Relaxed point defects in Y2Cu2Ag (P4/mbm)

Each is one defect in a periodic cell, named by the atoms that it adds and removes. Nearby atoms may have rearranged, and its site needn't be the most stable one. Unless it was free, the lattice is the bulk crystal's, which may come from another functional.

One Cu vacancy (Ag12Cu23Y24, net moment 1.1 μB), relaxed in r2SCAN+rVV10:
59
Lattice="7.3635 7.3635 0 -7.3635 7.3635 0 0 0 11.0827" pbc="T T T"
Cu 0.896 2.84 0
Cu -0.842 4.578 0
Cu -4.554 6.491 0
Ag 7.35 7.349 0
Ag -0.092 7.389 0
Cu -2.824 8.222 0
Cu 4.501 8.183 0
Cu 0.874 10.167 0
Ag -3.656 10.953 0
Ag 3.667 11.031 0
Cu -0.879 11.92 0
Y -1.323 2.359 1.824
Y 1.358 5.04 1.812
Y 4.966 6.031 1.836
Y 2.35 8.647 1.836
Y 1.311 12.356 1.848
Y -2.37 6.039 1.854
Y -5.006 8.676 1.854
Y -1.307 9.738 1.854
Cu 0.877 2.831 3.665
Ag 3.68 3.686 3.673
Cu -0.85 4.559 3.665
Cu -4.554 6.492 3.696
Cu 2.815 6.497 3.726
Ag 0.004 7.362 3.673
Ag 7.354 7.367 3.676
Cu -2.811 8.234 3.702
Cu 4.555 8.237 3.676
Cu 0.88 10.174 3.686
Ag 3.685 11.036 3.676
Cu -0.871 11.925 3.686
Y -1.305 2.376 5.541
Y 1.312 4.994 5.541
Y -2.366 6.034 5.541
Y 5.014 6.056 5.541
Y -5.012 8.679 5.541
Y 2.374 8.696 5.541
Y -1.306 9.739 5.541
Y 1.313 12.358 5.541
Cu 0.877 2.831 7.417
Ag 3.68 3.686 7.409
Cu -0.85 4.559 7.417
Cu -4.554 6.492 7.386
Cu 2.815 6.497 7.356
Ag 0.004 7.362 7.409
Ag 7.354 7.367 7.407
Cu -2.811 8.234 7.38
Cu 4.555 8.237 7.407
Cu 0.88 10.174 7.397
Ag 3.685 11.036 7.407
Cu -0.871 11.925 7.397
Y -2.37 6.039 9.228
Y 4.966 6.031 9.247
Y 2.35 8.647 9.247
Y -5.006 8.676 9.228
Y -1.307 9.738 9.229
Y 1.311 12.356 9.235
Y -1.323 2.359 9.259
Y 1.358 5.04 9.271
